Relaxed structures: P63/mmc GaSe(0001) on F-43m AlP(110)

10 cells of GaSe(0001) on 6 of AlP(110), with [1-100] along [1-1-2]; the film is strained by +2.8% and +0.7% in the plane and −0.8% along its normal. The learned potential PET-MAD placed the film on the substrate, for up to three pairs of terminations. DFT then relaxed up to 6 Å on each side of the interface, with the rest of the substrate held and the rest of the film rigid, and the same atoms of each slab alone.

The interface (60 Al, 60 Ga, 60 P and 60 Se atoms), relaxed in r2SCAN+rVV10:
240
Lattice="3.8633 5.4636 0 -15.4534 10.9272 0 0 0 56" pbc="T T F"
P -0.005 1.223 7.15
P -7.732 6.686 7.15
P -3.868 6.686 7.15
P -0.005 6.686 7.15
P -11.595 12.15 7.15
P -7.732 12.15 7.15
Al -1.936 2.326 7.757
Al -9.663 7.79 7.757
Al -5.799 7.79 7.757
Al -1.936 7.79 7.757
Al -13.526 13.253 7.757
Al -9.663 13.253 7.757
Al -0.001 0.003 9.172
Al -7.728 5.466 9.172
Al -3.864 5.466 9.172
Al -0.001 5.466 9.172
Al -11.591 10.93 9.172
Al -7.728 10.93 9.172
P -5.797 4.099 9.267
P -1.934 4.099 9.267
P 1.93 4.099 9.267
P -13.524 9.562 9.267
P -9.66 9.562 9.267
P -5.797 9.562 9.267
P 0 1.342 11.165
Al -1.93 2.717 11.204
P -7.727 6.806 11.165
P -3.863 6.806 11.165
P 0 6.806 11.165
Al -9.657 8.181 11.204
Al -5.794 8.181 11.204
Al -1.93 8.181 11.204
P -11.59 12.269 11.165
P -7.727 12.269 11.165
Al -13.52 13.644 11.204
Al -9.657 13.644 11.204
Al 0 0 13.112
P -5.795 4.098 13.112
P -1.932 4.098 13.112
P 1.932 4.098 13.112
Al -7.727 5.464 13.112
Al -3.863 5.464 13.112
Al 0 5.464 13.112
P -13.522 9.561 13.112
P -9.658 9.561 13.112
P -5.795 9.561 13.112
Al -11.59 10.927 13.112
Al -7.727 10.927 13.112
P 0 1.366 15.043
Al -1.932 2.732 15.043
Al 1.932 2.732 15.043
P -7.727 6.83 15.043
P -3.863 6.83 15.043
P 0 6.83 15.043
Al -9.658 8.195 15.043
Al -5.795 8.195 15.043
Al -1.932 8.195 15.043
P -11.59 12.293 15.043
P -7.727 12.293 15.043
Al -9.658 13.659 15.043
Al 0 0 16.975
P -5.795 4.098 16.975
P -1.932 4.098 16.975
P 1.932 4.098 16.975
Al -7.727 5.464 16.975
Al -3.863 5.464 16.975
Al 0 5.464 16.975
P -13.522 9.561 16.975
P -9.658 9.561 16.975
P -5.795 9.561 16.975
Al -11.59 10.927 16.975
Al -7.727 10.927 16.975
P 0 1.366 18.907
Al -1.932 2.732 18.907
Al 1.932 2.732 18.907
P -7.727 6.83 18.907
P -3.863 6.83 18.907
P 0 6.83 18.907
Al -9.658 8.195 18.907
Al -5.795 8.195 18.907
Al -1.932 8.195 18.907
P -11.59 12.293 18.907
P -7.727 12.293 18.907
Al -9.658 13.659 18.907
Al -0.001 5.449 20.823
Al -3.864 5.451 20.823
Al -11.588 10.915 20.827
Al -7.73 10.913 20.825
Al -3.865 10.91 20.822
Al -11.587 16.373 20.822
P -1.933 4.074 20.851
P 1.931 4.072 20.863
P -9.659 9.534 20.861
P -5.799 9.535 20.86
P -1.93 9.536 20.859
P -9.654 14.999 20.86
P 0.009 1.368 22.764
Al -1.926 2.737 22.832
P -7.737 6.828 22.767
P -3.866 6.838 22.766
P 0.002 6.833 22.767
P -11.584 12.299 22.773
P -7.727 12.291 22.773
Al 1.939 2.743 22.859
Al -9.664 8.206 22.856
Al -5.807 8.2 22.851
Al -1.932 8.205 22.851
Al -9.651 13.672 22.856
Al -3.86 5.075 24.285
Al 0.01 5.071 24.291
Al -11.585 10.55 24.314
Al -7.735 10.535 24.306
Al -3.881 10.534 24.295
Al -11.581 16.003 24.296
P -1.926 3.941 24.854
P 1.943 3.954 24.888
P -9.664 9.407 24.887
P -5.808 9.399 24.883
P -1.936 9.428 24.867
P -9.648 14.879 24.883
Se 0.977 2.179 28.221
Se 1.365 6.018 28.235
Se -5.176 6.566 28.227
Se -8.26 8.751 28.236
Se -11.383 10.938 28.21
Se -7.895 12.566 28.196
Se -11.004 14.759 28.245
Se -2.097 4.387 28.301
Se -1.696 8.188 28.265
Se -4.779 10.409 28.255
Ga -10.47 8.917 29.333
Ga -10.089 12.743 29.349
Ga -1.204 2.352 29.374
Ga 2.254 3.996 29.359
Ga -4.303 4.556 29.385
Ga -0.811 6.194 29.406
Ga -7.364 6.751 29.379
Ga -3.895 8.375 29.364
Ga -6.992 10.57 29.361
Ga -13.579 11.107 29.364
Ga -1.203 2.361 31.804
Ga 2.267 4.004 31.798
Ga -4.298 4.552 31.81
Ga -0.811 6.19 31.821
Ga -7.377 6.737 31.807
Ga -3.908 8.373 31.8
Ga -10.477 8.921 31.785
Ga -6.995 10.562 31.799
Ga -13.564 11.107 31.8
Ga -10.086 12.744 31.793
Se 0.994 2.192 32.93
Se -2.097 4.378 32.93
Se 1.38 6.016 32.93
Se -5.188 6.563 32.93
Se -1.711 8.202 32.93
Se -8.278 8.748 32.93
Se -4.801 10.387 32.93
Se -11.369 10.934 32.93
Se -7.892 12.573 32.93
Se -10.983 14.758 32.93
Se -1.205 2.363 36.18
Se 2.272 4.002 36.18
Se -4.296 4.549 36.18
Se -0.819 6.188 36.18
Se -7.386 6.734 36.18
Se -3.909 8.373 36.18
Se -10.477 8.919 36.18
Se -7 10.559 36.18
Se -13.568 11.105 36.18
Se -10.091 12.744 36.18
Ga 0.992 2.191 37.312
Ga -2.099 4.376 37.312
Ga 1.378 6.015 37.312
Ga -5.19 6.561 37.312
Ga -1.713 8.2 37.312
Ga -8.28 8.747 37.312
Ga -4.803 10.386 37.312
Ga -11.371 10.932 37.312
Ga -7.894 12.571 37.312
Ga -10.985 14.757 37.312
Ga 0.99 2.19 39.75
Ga -2.1 4.375 39.75
Ga 1.377 6.014 39.75
Ga -5.191 6.561 39.75
Ga -1.714 8.2 39.75
Ga -8.282 8.746 39.75
Ga -4.805 10.385 39.75
Ga -11.372 10.931 39.75
Ga -7.895 12.57 39.75
Ga -10.986 14.756 39.75
Se -1.205 2.363 40.883
Se 2.272 4.002 40.883
Se -4.296 4.549 40.883
Se -0.819 6.188 40.883
Se -7.387 6.734 40.883
Se -3.91 8.373 40.883
Se -10.477 8.92 40.883
Se -7 10.559 40.883
Se -13.568 11.105 40.883
Se -10.091 12.744 40.883
Se 0.996 2.194 44.133
Se -2.095 4.379 44.133
Se 1.382 6.018 44.133
Se -5.186 6.564 44.133
Se -1.708 8.204 44.133
Se -8.276 8.75 44.133
Se -4.799 10.389 44.133
Se -11.367 10.935 44.133
Se -7.89 12.574 44.133
Se -10.98 14.76 44.133
Ga -1.199 2.366 45.264
Ga 2.278 4.005 45.264
Ga -4.29 4.552 45.264
Ga -0.812 6.191 45.264
Ga -7.38 6.737 45.264
Ga -3.903 8.376 45.264
Ga -10.471 8.923 45.264
Ga -6.994 10.562 45.264
Ga -13.562 11.108 45.264
Ga -10.085 12.747 45.264
Ga -1.203 2.368 47.704
Ga 2.274 4.007 47.704
Ga -4.294 4.553 47.704
Ga -0.817 6.192 47.704
Ga -7.384 6.739 47.704
Ga -3.907 8.378 47.704
Ga -10.475 8.924 47.704
Ga -6.998 10.563 47.704
Ga -13.566 11.109 47.704
Ga -10.089 12.748 47.704
Se 0.994 2.196 48.836
Se -2.097 4.381 48.836
Se 1.38 6.02 48.836
Se -5.188 6.567 48.836
Se -1.711 8.206 48.836
Se -8.278 8.752 48.836
Se -4.801 10.391 48.836
Se -11.369 10.938 48.836
Se -7.892 12.577 48.836
Se -10.983 14.762 48.836

The strained slab of P63/mmc GaSe(0001) alone (60 Ga and 60 Se atoms), relaxed in r2SCAN+rVV10:
120
Lattice="3.8633 5.4636 0 -15.4534 10.9272 0 0 0 34.56" pbc="T T F"
Se 0.993 2.193 6.977
Se -2.098 4.38 6.975
Se 1.382 6.016 6.976
Se -5.188 6.566 6.976
Se -1.71 8.201 6.975
Se -8.279 8.748 6.971
Se -4.801 10.392 6.976
Se -11.37 10.934 6.972
Se -7.893 12.572 6.974
Se -10.983 14.756 6.977
Ga -1.205 2.367 8.109
Ga 2.272 4.004 8.109
Ga -4.295 4.551 8.108
Ga -0.816 6.19 8.107
Ga -7.385 6.736 8.109
Ga -3.907 8.377 8.108
Ga -10.475 8.92 8.105
Ga -7 10.558 8.11
Ga -13.565 11.105 8.108
Ga -10.089 12.743 8.107
Ga -10.473 8.919 10.549
Ga -13.563 11.105 10.55
Ga -10.086 12.743 10.55
Ga -1.201 2.364 10.551
Ga 2.276 4.001 10.551
Ga -4.291 4.548 10.55
Ga -0.815 6.188 10.551
Ga -7.383 6.734 10.55
Ga -3.906 8.374 10.55
Ga -6.996 10.558 10.551
Se 0.995 2.192 11.683
Se -2.095 4.378 11.683
Se 1.382 6.017 11.683
Se -5.186 6.563 11.683
Se -1.709 8.202 11.683
Se -8.277 8.748 11.683
Se -4.8 10.388 11.683
Se -11.367 10.934 11.683
Se -7.89 12.573 11.683
Se -10.981 14.758 11.683
Se -1.203 2.363 14.932
Se 2.274 4.002 14.932
Se -4.294 4.549 14.932
Se -0.817 6.188 14.932
Se -7.385 6.734 14.932
Se -3.908 8.373 14.932
Se -10.475 8.92 14.932
Se -6.998 10.559 14.932
Se -13.566 11.105 14.932
Se -10.089 12.744 14.932
Ga 0.993 2.191 16.065
Ga -2.097 4.376 16.065
Ga 1.38 6.015 16.065
Ga -5.188 6.561 16.065
Ga -1.711 8.201 16.065
Ga -8.279 8.747 16.065
Ga -4.802 10.386 16.065
Ga -11.369 10.932 16.065
Ga -7.892 12.572 16.065
Ga -10.983 14.757 16.065
Ga 0.992 2.19 18.503
Ga -2.099 4.375 18.503
Ga 1.378 6.014 18.503
Ga -5.189 6.561 18.503
Ga -1.712 8.2 18.503
Ga -8.28 8.746 18.503
Ga -4.803 10.385 18.503
Ga -11.371 10.932 18.503
Ga -7.894 12.571 18.503
Ga -10.984 14.756 18.503
Se -1.204 2.364 19.635
Se 2.273 4.003 19.635
Se -4.294 4.549 19.635
Se -0.817 6.188 19.635
Se -7.385 6.734 19.635
Se -3.908 8.373 19.635
Se -10.476 8.92 19.635
Se -6.999 10.559 19.635
Se -13.566 11.105 19.635
Se -10.089 12.744 19.635
Se 0.998 2.194 22.885
Se -2.093 4.379 22.885
Se 1.384 6.018 22.885
Se -5.184 6.565 22.885
Se -1.707 8.204 22.885
Se -8.274 8.75 22.885
Se -4.797 10.389 22.885
Se -11.365 10.936 22.885
Se -7.888 12.575 22.885
Se -10.979 14.76 22.885
Ga -1.197 2.367 24.017
Ga 2.28 4.006 24.017
Ga -4.288 4.552 24.017
Ga -0.811 6.191 24.017
Ga -7.378 6.737 24.017
Ga -3.901 8.377 24.017
Ga -10.469 8.923 24.017
Ga -6.992 10.562 24.017
Ga -13.56 11.108 24.017
Ga -10.083 12.747 24.017
Ga -1.201 2.368 26.456
Ga 2.276 4.007 26.456
Ga -4.292 4.553 26.456
Ga -0.815 6.192 26.456
Ga -7.383 6.739 26.456
Ga -3.906 8.378 26.456
Ga -10.473 8.924 26.456
Ga -6.996 10.563 26.456
Ga -13.564 11.11 26.456
Ga -10.087 12.749 26.456
Se 0.995 2.196 27.589
Se -2.095 4.381 27.589
Se 1.382 6.021 27.589
Se -5.186 6.567 27.589
Se -1.709 8.206 27.589
Se -8.277 8.752 27.589
Se -4.8 10.391 27.589
Se -11.367 10.938 27.589
Se -7.89 12.577 27.589
Se -10.981 14.762 27.589
